Relaxed structures: Ge0.875Sn0.125/Si0.25Ge0.75 on Si0.5Ge0.5(001)

Each layer is strained to the substrate's lattice, and an alloy is one quasirandom cell.

A superlattice of the two layers (Ge81Si10Sn5), relaxed in r2SCAN:
96
Lattice="7.8362 0 0 0 7.8362 0 0 0 34.6867" pbc="T T T"
Ge 3.932 0.022 0.795
Ge 3.944 3.892 0.768
Ge 7.811 3.948 0.757
Ge 7.829 7.799 0.784
Ge 1.95 3.948 2.151
Ge 5.888 3.922 2.242
Ge 1.953 7.802 2.214
Ge 5.891 7.822 2.249
Ge 1.877 1.987 3.541
Ge 5.968 1.955 3.66
Ge 1.983 5.841 3.669
Ge 5.862 5.87 3.717
Ge 0.06 1.981 5.12
Sn 3.869 1.975 5.132
Ge 0.027 5.851 5.106
Ge 3.899 5.84 5.183
Ge 0.107 7.822 6.506
Ge 0.032 3.931 6.603
Ge 3.791 7.756 6.639
Ge 3.905 3.973 6.738
Sn 5.907 0.051 8.048
Ge 5.926 3.9 8.07
Ge 1.906 7.791 8.139
Ge 1.927 3.952 8.153
Ge 1.88 1.953 9.534
Ge 5.98 2.058 9.611
Ge 1.935 5.874 9.665
Sn 5.873 5.813 9.763
Ge 0.033 1.981 11.117
Sn 3.908 1.978 11.12
Ge 0.107 5.864 11.226
Ge 3.791 5.86 11.248
Ge 0.025 0.011 12.59
Ge 0.052 3.913 12.629
Ge 3.866 3.973 12.744
Ge 3.894 7.781 12.703
Ge 1.922 0.001 14.115
Ge 5.913 3.957 14.063
Ge 5.913 7.799 14.058
Ge 1.919 3.923 14.171
Ge 5.957 1.958 15.438
Ge 1.875 1.946 15.545
Ge 1.932 5.896 15.596
Ge 5.905 5.88 15.569
Sn 3.95 1.955 17.028
Ge 7.8 1.951 17.008
Ge 3.924 5.885 17.01
Ge 7.829 5.889 17.051
Ge 7.815 0.013 18.487
Ge 7.823 3.909 18.458
Ge 3.931 4.013 18.541
Ge 3.938 7.744 18.556
Ge 1.937 3.925 19.914
Ge 1.945 7.832 19.928
Ge 5.901 3.962 19.951
Ge 5.892 7.796 19.986
Ge 1.981 1.966 21.364
Ge 5.855 1.975 21.37
Ge 1.923 5.873 21.352
Si 5.908 5.864 21.381
Ge 3.934 5.843 22.729
Si 3.919 1.992 22.768
Ge 7.834 1.965 22.804
Ge 7.815 5.871 22.806
Ge 3.925 0.017 24.12
Si 3.898 3.903 24.144
Si 0.018 3.923 24.191
Si 7.828 7.831 24.169
Si 1.968 3.921 25.511
Ge 5.865 3.944 25.538
Ge 1.943 7.832 25.534
Ge 5.892 7.808 25.563
Ge 1.957 1.992 26.926
Ge 1.986 5.843 26.942
Ge 5.879 1.965 26.953
Si 5.852 5.869 26.967
Si 3.939 5.869 28.333
Ge 7.815 5.863 28.346
Ge 0.003 1.972 28.374
Ge 3.915 1.964 28.362
Ge 3.918 7.801 29.744
Ge 7.829 3.922 29.813
Ge 3.927 3.95 29.761
Ge 0.002 7.831 29.783
Ge 1.978 3.921 31.21
Ge 5.861 3.938 31.236
Ge 1.974 7.829 31.2
Ge 5.864 7.811 31.205
Ge 5.845 1.945 32.646
Ge 1.995 1.953 32.65
Ge 1.974 5.878 32.635
Si 5.864 5.885 32.608
Ge 3.96 5.883 34.046
Ge 7.797 5.882 33.992
Si 3.926 1.949 34.066
Ge 7.833 1.948 34.058
